Relaxed crystal structures

Ta44PdB90 (C2/m), relaxed in r2SCAN:
{"group": "C2/m", "cell": {"a": 16.05, "b": 15.442, "c": 11.287, "beta": 118.27}, "sites": [["Ta", "4g", 0, 0.2, 0], ["Ta", "4g", 0, 0.3984, 0], ["Ta", "4i", 0.113, 0, 0.3389], ["Ta", "4i", 0.2212, 0, 0.6643], ["Ta", "4i", 0.334, 0, 0.0018], ["Ta", "4i", 0.4435, 0, 0.3317], ["Ta", "8j", 0.0549, 0.2997, 0.6664], ["Ta", "8j", 0.0557, 0.1003, 0.665], ["Ta", "8j", 0.1114, 0.2003, 0.3348], ["Ta", "8j", 0.1108, 0.4, 0.3329], ["Ta", "8j", 0.1666, 0.0999, 0.0001], ["Ta", "8j", 0.1679, 0.3006, 0], ["Ta", "8j", 0.2211, 0.3996, 0.6655], ["Ta", "8j", 0.2227, 0.2006, 0.6666], ["Pd", "2a", 0, 0, 0], ["B", "4i", 0.0548, 0, 0.8308], ["B", "4i", 0.0556, 0, 0.5007], ["B", "4i", 0.1663, 0, 0.8327], ["B", "4i", 0.1674, 0, 0.1693], ["B", "4i", 0.2775, 0, 0.1672], ["B", "4i", 0.2787, 0, 0.5006], ["B", "4i", 0.389, 0, 0.4996], ["B", "4i", 0.3886, 0, 0.8336], ["B", "4i", 0.4999, 0, 0.8337], ["B", "8j", 0, 0.2997, 0.1671], ["B", "8j", 0.0009, 0.1, 0.1693], ["B", "8j", 0.0553, 0.1997, 0.8328], ["B", "8j", 0.0553, 0.4003, 0.4995], ["B", "8j", 0.0555, 0.2003, 0.4996], ["B", "8j", 0.0556, 0.3998, 0.8334], ["B", "8j", 0.111, 0.1004, 0.5001], ["B", "8j", 0.1114, 0.2999, 0.1671], ["B", "8j", 0.111, 0.3003, 0.5], ["B", "8j", 0.112, 0.1, 0.1693], ["B", "8j", 0.1664, 0.1999, 0.8329], ["B", "8j", 0.1668, 0.1998, 0.1673], ["B", "8j", 0.1669, 0.4001, 0.1666], ["B", "8j", 0.1667, 0.3999, 0.8329], ["B", "8j", 0.2219, 0.0997, 0.8327], ["B", "8j", 0.2223, 0.3, 0.5004], ["B", "8j", 0.2222, 0.2999, 0.8329], ["B", "8j", 0.2228, 0.1003, 0.5007]]}

Ta44MnB90 (C2/m), relaxed in r2SCAN:
{"group": "C2/m", "cell": {"a": 16.049, "b": 15.441, "c": 11.269, "beta": 118.33}, "sites": [["Ta", "4g", 0, 0.1999, 0], ["Ta", "4g", 0, 0.3989, 0], ["Ta", "4i", 0.112, 0, 0.336], ["Ta", "4i", 0.2215, 0, 0.6654], ["Ta", "4i", 0.3338, 0, 0.001], ["Ta", "4i", 0.4437, 0, 0.3324], ["Ta", "8j", 0.0552, 0.2997, 0.6668], ["Ta", "8j", 0.0557, 0.1001, 0.6661], ["Ta", "8j", 0.1111, 0.2001, 0.3338], ["Ta", "8j", 0.111, 0.4001, 0.3331], ["Ta", "8j", 0.1665, 0.0999, 0], ["Ta", "8j", 0.1675, 0.3004, 0], ["Ta", "8j", 0.2217, 0.3998, 0.6661], ["Ta", "8j", 0.2227, 0.2004, 0.6671], ["Mn", "2a", 0, 0, 0], ["B", "4i", 0.0551, 0, 0.8346], ["B", "4i", 0.0555, 0, 0.5003], ["B", "4i", 0.1653, 0, 0.1654], ["B", "4i", 0.1663, 0, 0.8332], ["B", "4i", 0.2773, 0, 0.1668], ["B", "4i", 0.2781, 0, 0.5002], ["B", "4i", 0.389, 0, 0.4999], ["B", "4i", 0.3888, 0, 0.8335], ["B", "4i", 0.5, 0, 0.1664], ["B", "8j", 0, 0.0992, 0.1654], ["B", "8j", 0, 0.2998, 0.8331], ["B", "8j", 0.0553, 0.1996, 0.8333], ["B", "8j", 0.0555, 0.4002, 0.4999], ["B", "8j", 0.0556, 0.2001, 0.4999], ["B", "8j", 0.0556, 0.3999, 0.8334], ["B", "8j", 0.1103, 0.0992, 0.1655], ["B", "8j", 0.111, 0.1002, 0.5001], ["B", "8j", 0.1113, 0.2999, 0.1669], ["B", "8j", 0.1111, 0.3001, 0.5001], ["B", "8j", 0.1665, 0.1996, 0.1667], ["B", "8j", 0.1665, 0.1999, 0.833], ["B", "8j", 0.1668, 0.4001, 0.1666], ["B", "8j", 0.1668, 0.4, 0.833], ["B", "8j", 0.2225, 0.1002, 0.5003], ["B", "8j", 0.222, 0.0998, 0.8329], ["B", "8j", 0.2223, 0.3, 0.5002], ["B", "8j", 0.2222, 0.3, 0.833]]}

Ta44MnB90 (C2/m), relaxed in PBEsol:
{"group": "C2/m", "cell": {"a": 16.027, "b": 15.421, "c": 11.197, "beta": 118.48}, "sites": [["Ta", "4g", 0, 0.1997, 0], ["Ta", "4g", 0, 0.3992, 0], ["Ta", "4i", 0.1116, 0, 0.3347], ["Ta", "4i", 0.2217, 0, 0.6657], ["Ta", "4i", 0.3335, 0, 0.0005], ["Ta", "4i", 0.444, 0, 0.3328], ["Ta", "8j", 0.0552, 0.2998, 0.6667], ["Ta", "8j", 0.0557, 0.1, 0.6669], ["Ta", "8j", 0.111, 0.1998, 0.3332], ["Ta", "8j", 0.111, 0.4, 0.3331], ["Ta", "8j", 0.1664, 0.0998, 0.9999], ["Ta", "8j", 0.1673, 0.3003, 0.0001], ["Ta", "8j", 0.2222, 0.4, 0.6667], ["Ta", "8j", 0.2226, 0.2003, 0.667], ["Mn", "2a", 0, 0, 0], ["B", "4i", 0.0554, 0, 0.5002], ["B", "4i", 0.0551, 0, 0.8356], ["B", "4i", 0.1647, 0, 0.1645], ["B", "4i", 0.1662, 0, 0.8334], ["B", "4i", 0.2772, 0, 0.1666], ["B", "4i", 0.278, 0, 0.5], ["B", "4i", 0.3889, 0, 0.4998], ["B", "4i", 0.3888, 0, 0.8334], ["B", "4i", 0.5, 0, 0.1664], ["B", "8j", 0.0001, 0.099, 0.8355], ["B", "8j", 0.0001, 0.2998, 0.8332], ["B", "8j", 0.0554, 0.1996, 0.8335], ["B", "8j", 0.0556, 0.2, 0.5], ["B", "8j", 0.0556, 0.4001, 0.5], ["B", "8j", 0.0556, 0.3999, 0.8334], ["B", "8j", 0.1099, 0.099, 0.1645], ["B", "8j", 0.1109, 0.1001, 0.4999], ["B", "8j", 0.1112, 0.2998, 0.1668], ["B", "8j", 0.1112, 0.3, 0.5], ["B", "8j", 0.1664, 0.1995, 0.1665], ["B", "8j", 0.1665, 0.2, 0.8332], ["B", "8j", 0.1667, 0.4, 0.1666], ["B", "8j", 0.1668, 0.4, 0.8332], ["B", "8j", 0.2223, 0.1002, 0.5], ["B", "8j", 0.222, 0.0998, 0.833], ["B", "8j", 0.2223, 0.2999, 0.5002], ["B", "8j", 0.2223, 0.3, 0.8332]]}

TaB2 (P6/mmm), relaxed in PBEsol:
{"group": "P6/mmm", "cell": {"a": 3.087, "c": 3.282}, "sites": [["Ta", "1a", 0, 0, 0], ["B", "2d", "1/3", "2/3", 0.5]]}

SrTa44B90 (C2/m), relaxed in r2SCAN:
{"group": "C2/m", "cell": {"a": 16.08, "b": 15.471, "c": 11.32, "beta": 118.29}, "sites": [["Sr", "2a", 0, 0, 0], ["Ta", "4g", 0, 0.2018, 0], ["Ta", "4g", 0, 0.3988, 0], ["Ta", "4i", 0.1129, 0, 0.3383], ["Ta", "4i", 0.2219, 0, 0.6658], ["Ta", "4i", 0.3339, 0, 0.0008], ["Ta", "4i", 0.4443, 0, 0.3332], ["Ta", "8j", 0.0553, 0.1006, 0.6627], ["Ta", "8j", 0.0549, 0.3001, 0.6659], ["Ta", "8j", 0.1112, 0.4003, 0.3337], ["Ta", "8j", 0.1122, 0.2012, 0.3368], ["Ta", "8j", 0.1674, 0.3005, 0.9997], ["Ta", "8j", 0.1685, 0.101, 0.0006], ["Ta", "8j", 0.2199, 0.3995, 0.6633], ["Ta", "8j", 0.2221, 0.2001, 0.6657], ["B", "4i", 0.0559, 0, 0.5008], ["B", "4i", 0.0555, 0, 0.8266], ["B", "4i", 0.1667, 0, 0.8314], ["B", "4i", 0.171, 0, 0.1734], ["B", "4i", 0.279, 0, 0.1685], ["B", "4i", 0.2785, 0, 0.5009], ["B", "4i", 0.3892, 0, 0.5], ["B", "4i", 0.389, 0, 0.8337], ["B", "4i", 0.4999, 0, 0.8335], ["B", "8j", 0.0002, 0.3002, 0.1677], ["B", "8j", 0.0011, 0.1019, 0.1734], ["B", "8j", 0.0552, 0.2006, 0.8315], ["B", "8j", 0.055, 0.4004, 0.4992], ["B", "8j", 0.0554, 0.4, 0.8332], ["B", "8j", 0.0555, 0.2006, 0.4996], ["B", "8j", 0.1114, 0.1002, 0.5002], ["B", "8j", 0.1108, 0.3003, 0.5], ["B", "8j", 0.1116, 0.3002, 0.1676], ["B", "8j", 0.1144, 0.102, 0.1734], ["B", "8j", 0.1664, 0.2001, 0.832], ["B", "8j", 0.1661, 0.3999, 0.8322], ["B", "8j", 0.1668, 0.4001, 0.1669], ["B", "8j", 0.1676, 0.2007, 0.1685], ["B", "8j", 0.2221, 0.1, 0.8324], ["B", "8j", 0.2223, 0.3002, 0.5003], ["B", "8j", 0.2217, 0.2998, 0.8321], ["B", "8j", 0.2228, 0.1001, 0.5009]]}

LuTa44B90 (C2/m), no spin, relaxed in r2SCAN:
{"group": "C2/m", "cell": {"a": 16.07, "b": 15.462, "c": 11.285, "beta": 118.33}, "sites": [["Lu", "2a", 0, 0, 0], ["Ta", "4g", 0, 0.201, 0], ["Ta", "4g", 0, 0.3994, 0], ["Ta", "4i", 0.112, 0, 0.3356], ["Ta", "4i", 0.2219, 0, 0.6663], ["Ta", "4i", 0.3337, 0, 0.0004], ["Ta", "4i", 0.4441, 0, 0.3332], ["Ta", "8j", 0.0555, 0.1003, 0.6649], ["Ta", "8j", 0.0552, 0.3, 0.6666], ["Ta", "8j", 0.1111, 0.4002, 0.3334], ["Ta", "8j", 0.1115, 0.2006, 0.3348], ["Ta", "8j", 0.1671, 0.3003, 0.9998], ["Ta", "8j", 0.1676, 0.1005, 0.0002], ["Ta", "8j", 0.2211, 0.3997, 0.6651], ["Ta", "8j", 0.2224, 0.2002, 0.6664], ["B", "4i", 0.0557, 0, 0.5005], ["B", "4i", 0.0557, 0, 0.8313], ["B", "4i", 0.1666, 0, 0.8326], ["B", "4i", 0.168, 0, 0.1686], ["B", "4i", 0.2783, 0, 0.1674], ["B", "4i", 0.2781, 0, 0.5003], ["B", "4i", 0.389, 0, 0.4999], ["B", "4i", 0.3889, 0, 0.8335], ["B", "4i", 0.5, 0, 0.8335], ["B", "8j", 0.0001, 0.3001, 0.1671], ["B", "8j", 0.0002, 0.1007, 0.1686], ["B", "8j", 0.0554, 0.2002, 0.8325], ["B", "8j", 0.0553, 0.4002, 0.4997], ["B", "8j", 0.0555, 0.4, 0.8333], ["B", "8j", 0.0556, 0.2002, 0.4999], ["B", "8j", 0.1112, 0.1001, 0.5], ["B", "8j", 0.111, 0.3001, 0.5], ["B", "8j", 0.1114, 0.3001, 0.1671], ["B", "8j", 0.1122, 0.1007, 0.1688], ["B", "8j", 0.1666, 0.2, 0.8327], ["B", "8j", 0.1664, 0.3999, 0.8328], ["B", "8j", 0.1667, 0.4001, 0.1667], ["B", "8j", 0.167, 0.2002, 0.1674], ["B", "8j", 0.2221, 0.1, 0.8328], ["B", "8j", 0.2223, 0.3001, 0.5003], ["B", "8j", 0.2219, 0.2999, 0.8327], ["B", "8j", 0.2225, 0.1, 0.5005]]}

YTa44B90 (C2/m), relaxed in r2SCAN:
{"group": "C2/m", "cell": {"a": 16.075, "b": 15.467, "c": 11.3, "beta": 118.31}, "sites": [["Y", "2a", 0, 0, 0], ["Ta", "4g", 0, 0.2014, 0], ["Ta", "4g", 0, 0.3992, 0], ["Ta", "4i", 0.1123, 0, 0.3366], ["Ta", "4i", 0.2219, 0, 0.6661], ["Ta", "4i", 0.3338, 0, 0.0006], ["Ta", "4i", 0.4441, 0, 0.3332], ["Ta", "8j", 0.0554, 0.1004, 0.6638], ["Ta", "8j", 0.0551, 0.3, 0.6664], ["Ta", "8j", 0.1111, 0.4003, 0.3335], ["Ta", "8j", 0.1118, 0.2009, 0.3357], ["Ta", "8j", 0.1672, 0.3003, 0.9996], ["Ta", "8j", 0.168, 0.1007, 0.0005], ["Ta", "8j", 0.2206, 0.3996, 0.6644], ["Ta", "8j", 0.2222, 0.2001, 0.666], ["B", "4i", 0.0559, 0, 0.5007], ["B", "4i", 0.0557, 0, 0.8291], ["B", "4i", 0.1667, 0, 0.8321], ["B", "4i", 0.1695, 0, 0.1708], ["B", "4i", 0.2783, 0, 0.5005], ["B", "4i", 0.2787, 0, 0.1679], ["B", "4i", 0.3891, 0, 0.5], ["B", "4i", 0.3889, 0, 0.8335], ["B", "4i", 0.4999, 0, 0.8335], ["B", "8j", 0.0001, 0.3002, 0.1673], ["B", "8j", 0.0006, 0.1014, 0.1708], ["B", "8j", 0.0553, 0.2004, 0.832], ["B", "8j", 0.0552, 0.4003, 0.4995], ["B", "8j", 0.0554, 0.4, 0.8332], ["B", "8j", 0.0556, 0.2004, 0.4999], ["B", "8j", 0.1113, 0.1001, 0.5], ["B", "8j", 0.1109, 0.3003, 0.5], ["B", "8j", 0.1115, 0.3002, 0.1674], ["B", "8j", 0.1133, 0.1014, 0.171], ["B", "8j", 0.1662, 0.3999, 0.8325], ["B", "8j", 0.1665, 0.2, 0.8325], ["B", "8j", 0.1673, 0.2005, 0.1679], ["B", "8j", 0.1667, 0.4001, 0.1667], ["B", "8j", 0.2221, 0.1, 0.8326], ["B", "8j", 0.2223, 0.3002, 0.5003], ["B", "8j", 0.2218, 0.2998, 0.8324], ["B", "8j", 0.2227, 0.1, 0.5007]]}

MgTa44B90 (C2/m), relaxed in r2SCAN:
{"group": "C2/m", "cell": {"a": 16.05, "b": 15.441, "c": 11.279, "beta": 118.34}, "sites": [["Mg", "2a", 0, 0, 0], ["Ta", "4g", 0, 0.2001, 0], ["Ta", "4g", 0, 0.3989, 0], ["Ta", "4i", 0.1123, 0, 0.3367], ["Ta", "4i", 0.2215, 0, 0.6657], ["Ta", "4i", 0.3339, 0, 0.001], ["Ta", "4i", 0.4437, 0, 0.3323], ["Ta", "8j", 0.0552, 0.2997, 0.667], ["Ta", "8j", 0.0556, 0.1002, 0.6655], ["Ta", "8j", 0.1113, 0.2003, 0.3343], ["Ta", "8j", 0.111, 0.4001, 0.3332], ["Ta", "8j", 0.1667, 0.1001, 0.0001], ["Ta", "8j", 0.1676, 0.3004, 0.9998], ["Ta", "8j", 0.2213, 0.3998, 0.6654], ["Ta", "8j", 0.2227, 0.2004, 0.6671], ["B", "4i", 0.0552, 0, 0.8343], ["B", "4i", 0.0555, 0, 0.5003], ["B", "4i", 0.1655, 0, 0.1658], ["B", "4i", 0.1662, 0, 0.8329], ["B", "4i", 0.2774, 0, 0.1669], ["B", "4i", 0.2782, 0, 0.5004], ["B", "4i", 0.3891, 0, 0.5], ["B", "4i", 0.3888, 0, 0.8336], ["B", "4i", 0.4999, 0, 0.8336], ["B", "8j", 0.0001, 0.0993, 0.1659], ["B", "8j", 0, 0.2998, 0.167], ["B", "8j", 0.0553, 0.1997, 0.8332], ["B", "8j", 0.0554, 0.4002, 0.4998], ["B", "8j", 0.0555, 0.2002, 0.4999], ["B", "8j", 0.0556, 0.3999, 0.8335], ["B", "8j", 0.1105, 0.0993, 0.1658], ["B", "8j", 0.1111, 0.1002, 0.5003], ["B", "8j", 0.1113, 0.2999, 0.1669], ["B", "8j", 0.1111, 0.3001, 0.5002], ["B", "8j", 0.1665, 0.1999, 0.8327], ["B", "8j", 0.1666, 0.1996, 0.1669], ["B", "8j", 0.1668, 0.4, 0.1666], ["B", "8j", 0.1667, 0.4, 0.8328], ["B", "8j", 0.222, 0.0999, 0.8329], ["B", "8j", 0.2223, 0.3001, 0.5002], ["B", "8j", 0.2221, 0.3, 0.8328], ["B", "8j", 0.2225, 0.1002, 0.5005]]}

Ta44WB90 (C2/m), relaxed in r2SCAN:
{"group": "C2/m", "cell": {"a": 16.049, "b": 15.443, "c": 11.271, "beta": 118.35}, "sites": [["Ta", "4g", 0, 0.1995, 0], ["Ta", "4g", 0, 0.4001, 0], ["Ta", "4i", 0.1123, 0, 0.3369], ["Ta", "4i", 0.2217, 0, 0.6649], ["Ta", "4i", 0.3335, 0, 0.0012], ["Ta", "4i", 0.4442, 0, 0.3323], ["Ta", "8j", 0.0554, 0.0999, 0.6669], ["Ta", "8j", 0.0557, 0.3, 0.6667], ["Ta", "8j", 0.1109, 0.1998, 0.3328], ["Ta", "8j", 0.111, 0.3998, 0.333], ["Ta", "8j", 0.1663, 0.0998, 0], ["Ta", "8j", 0.1666, 0.2999, 0.0002], ["Ta", "8j", 0.2222, 0.2, 0.667], ["Ta", "8j", 0.2225, 0.4001, 0.6671], ["W", "2a", 0, 0, 0], ["B", "4i", 0.0555, 0, 0.5001], ["B", "4i", 0.055, 0, 0.8332], ["B", "4i", 0.1661, 0, 0.1669], ["B", "4i", 0.1666, 0, 0.8334], ["B", "4i", 0.2774, 0, 0.1665], ["B", "4i", 0.2782, 0, 0.5003], ["B", "4i", 0.3891, 0, 0.5001], ["B", "4i", 0.3886, 0, 0.8334], ["B", "4i", 0.4999, 0, 0.8333], ["B", "8j", 0.0003, 0.0995, 0.1669], ["B", "8j", 0, 0.2998, 0.8335], ["B", "8j", 0.0556, 0.2001, 0.5], ["B", "8j", 0.0555, 0.1997, 0.8336], ["B", "8j", 0.0555, 0.4, 0.5], ["B", "8j", 0.0555, 0.3999, 0.8334], ["B", "8j", 0.1109, 0.0995, 0.1668], ["B", "8j", 0.1111, 0.1003, 0.5002], ["B", "8j", 0.111, 0.2999, 0.1664], ["B", "8j", 0.1111, 0.3001, 0.5], ["B", "8j", 0.1665, 0.1998, 0.1665], ["B", "8j", 0.1667, 0.1998, 0.8335], ["B", "8j", 0.1668, 0.4001, 0.1667], ["B", "8j", 0.1669, 0.3999, 0.8335], ["B", "8j", 0.2224, 0.1003, 0.5], ["B", "8j", 0.2222, 0.0998, 0.8335], ["B", "8j", 0.2221, 0.2999, 0.4998], ["B", "8j", 0.2224, 0.3001, 0.8336]]}

TiTa44B90 (C2/m), relaxed in r2SCAN:
{"group": "C2/m", "cell": {"a": 16.054, "b": 15.447, "c": 11.263, "beta": 118.4}, "sites": [["Ti", "2a", 0, 0, 0], ["Ta", "4g", 0, 0.1999, 0], ["Ta", "4g", 0, 0.3998, 0], ["Ta", "4i", 0.111, 0, 0.3331], ["Ta", "4i", 0.2221, 0, 0.6665], ["Ta", "4i", 0.3334, 0, 0.0001], ["Ta", "4i", 0.4443, 0, 0.3331], ["Ta", "8j", 0.0556, 0.0999, 0.6669], ["Ta", "8j", 0.0555, 0.2999, 0.6669], ["Ta", "8j", 0.111, 0.1999, 0.3331], ["Ta", "8j", 0.1111, 0.4, 0.3333], ["Ta", "8j", 0.1665, 0.0999, 0.9999], ["Ta", "8j", 0.1669, 0.3001, 0], ["Ta", "8j", 0.2223, 0.2001, 0.6669], ["Ta", "8j", 0.2223, 0.4, 0.6668], ["B", "4i", 0.0555, 0, 0.4998], ["B", "4i", 0.0555, 0, 0.8353], ["B", "4i", 0.1653, 0, 0.1648], ["B", "4i", 0.1664, 0, 0.8333], ["B", "4i", 0.2774, 0, 0.1665], ["B", "4i", 0.2777, 0, 0.4999], ["B", "4i", 0.3889, 0, 0.4999], ["B", "4i", 0.3889, 0, 0.8334], ["B", "4i", 0.5, 0, 0.1666], ["B", "8j", 0.0003, 0.0994, 0.8352], ["B", "8j", 0, 0.2999, 0.8333], ["B", "8j", 0.0555, 0.1998, 0.8335], ["B", "8j", 0.0555, 0.2, 0.5], ["B", "8j", 0.0556, 0.4, 0.5], ["B", "8j", 0.0556, 0.4, 0.8335], ["B", "8j", 0.1101, 0.0994, 0.1647], ["B", "8j", 0.111, 0.1, 0.5], ["B", "8j", 0.1111, 0.2999, 0.1666], ["B", "8j", 0.1111, 0.3, 0.5001], ["B", "8j", 0.1665, 0.1997, 0.1666], ["B", "8j", 0.1666, 0.2, 0.8332], ["B", "8j", 0.1667, 0.4, 0.1667], ["B", "8j", 0.1667, 0.4, 0.8333], ["B", "8j", 0.2222, 0.1, 0.4998], ["B", "8j", 0.2221, 0.0999, 0.8333], ["B", "8j", 0.2222, 0.3, 0.5], ["B", "8j", 0.2223, 0.3, 0.8334]]}

Ta44CrB90 (C2/m), relaxed in r2SCAN:
{"group": "C2/m", "cell": {"a": 16.049, "b": 15.442, "c": 11.263, "beta": 118.34}, "sites": [["Ta", "4g", 0, 0.2001, 0], ["Ta", "4g", 0, 0.3991, 0], ["Ta", "4i", 0.1121, 0, 0.3363], ["Ta", "4i", 0.2215, 0, 0.6651], ["Ta", "4i", 0.3338, 0, 0.0012], ["Ta", "4i", 0.4438, 0, 0.332], ["Ta", "8j", 0.0552, 0.2998, 0.6668], ["Ta", "8j", 0.0556, 0.1, 0.6666], ["Ta", "8j", 0.111, 0.1999, 0.3332], ["Ta", "8j", 0.1109, 0.4, 0.3329], ["Ta", "8j", 0.1667, 0.1, 0], ["Ta", "8j", 0.1674, 0.3003, 0.0001], ["Ta", "8j", 0.2221, 0.3999, 0.6667], ["Ta", "8j", 0.2226, 0.2003, 0.6671], ["Cr", "2a", 0, 0, 0], ["B", "4i", 0.0555, 0, 0.5003], ["B", "4i", 0.0551, 0, 0.8353], ["B", "4i", 0.1648, 0, 0.1647], ["B", "4i", 0.1663, 0, 0.8334], ["B", "4i", 0.2772, 0, 0.1666], ["B", "4i", 0.2782, 0, 0.5001], ["B", "4i", 0.389, 0, 0.4998], ["B", "4i", 0.3887, 0, 0.8335], ["B", "4i", 0.5, 0, 0.1664], ["B", "8j", 0.0001, 0.099, 0.8353], ["B", "8j", 0.0001, 0.2998, 0.8332], ["B", "8j", 0.0554, 0.1995, 0.8334], ["B", "8j", 0.0556, 0.2001, 0.4999], ["B", "8j", 0.0556, 0.4001, 0.5], ["B", "8j", 0.0556, 0.3998, 0.8334], ["B", "8j", 0.1099, 0.099, 0.1648], ["B", "8j", 0.1109, 0.1002, 0.5], ["B", "8j", 0.1112, 0.2998, 0.1668], ["B", "8j", 0.1111, 0.3001, 0.5], ["B", "8j", 0.1664, 0.1996, 0.1665], ["B", "8j", 0.1665, 0.1999, 0.8332], ["B", "8j", 0.1668, 0.4001, 0.1666], ["B", "8j", 0.1668, 0.4, 0.8331], ["B", "8j", 0.2225, 0.1002, 0.5002], ["B", "8j", 0.222, 0.0998, 0.833], ["B", "8j", 0.2223, 0.2999, 0.5002], ["B", "8j", 0.2223, 0.3, 0.8332]]}

Ta44VB90 (C2/m), relaxed in r2SCAN:
{"group": "C2/m", "cell": {"a": 16.048, "b": 15.442, "c": 11.26, "beta": 118.35}, "sites": [["Ta", "4g", 0, 0.1998, 0], ["Ta", "4g", 0, 0.3996, 0], ["Ta", "4i", 0.1123, 0, 0.3367], ["Ta", "4i", 0.2216, 0, 0.6651], ["Ta", "4i", 0.3336, 0, 0.001], ["Ta", "4i", 0.444, 0, 0.3323], ["Ta", "8j", 0.0555, 0.1, 0.6671], ["Ta", "8j", 0.0555, 0.3, 0.6669], ["Ta", "8j", 0.1108, 0.1998, 0.3327], ["Ta", "8j", 0.1109, 0.3999, 0.3328], ["Ta", "8j", 0.1665, 0.0999, 0], ["Ta", "8j", 0.167, 0.3001, 0.0002], ["Ta", "8j", 0.2225, 0.2001, 0.6673], ["Ta", "8j", 0.2225, 0.4001, 0.667], ["V", "2a", 0, 0, 0], ["B", "4i", 0.0554, 0, 0.5002], ["B", "4i", 0.0549, 0, 0.8354], ["B", "4i", 0.1645, 0, 0.1645], ["B", "4i", 0.1663, 0, 0.8335], ["B", "4i", 0.2771, 0, 0.1665], ["B", "4i", 0.2781, 0, 0.5002], ["B", "4i", 0.389, 0, 0.5], ["B", "4i", 0.3887, 0, 0.8335], ["B", "4i", 0.5, 0, 0.1664], ["B", "8j", 0.0001, 0.0988, 0.8354], ["B", "8j", 0.0001, 0.2997, 0.8335], ["B", "8j", 0.0554, 0.1995, 0.8336], ["B", "8j", 0.0556, 0.2, 0.5], ["B", "8j", 0.0556, 0.4, 0.5001], ["B", "8j", 0.0556, 0.3998, 0.8334], ["B", "8j", 0.1098, 0.0988, 0.1646], ["B", "8j", 0.111, 0.1003, 0.5001], ["B", "8j", 0.1111, 0.2998, 0.1666], ["B", "8j", 0.1111, 0.3, 0.4999], ["B", "8j", 0.1663, 0.1995, 0.1663], ["B", "8j", 0.1666, 0.1999, 0.8335], ["B", "8j", 0.1668, 0.4001, 0.1666], ["B", "8j", 0.167, 0.4, 0.8334], ["B", "8j", 0.2224, 0.1003, 0.5001], ["B", "8j", 0.222, 0.0998, 0.8333], ["B", "8j", 0.2222, 0.2999, 0.5001], ["B", "8j", 0.2223, 0.3001, 0.8334]]}
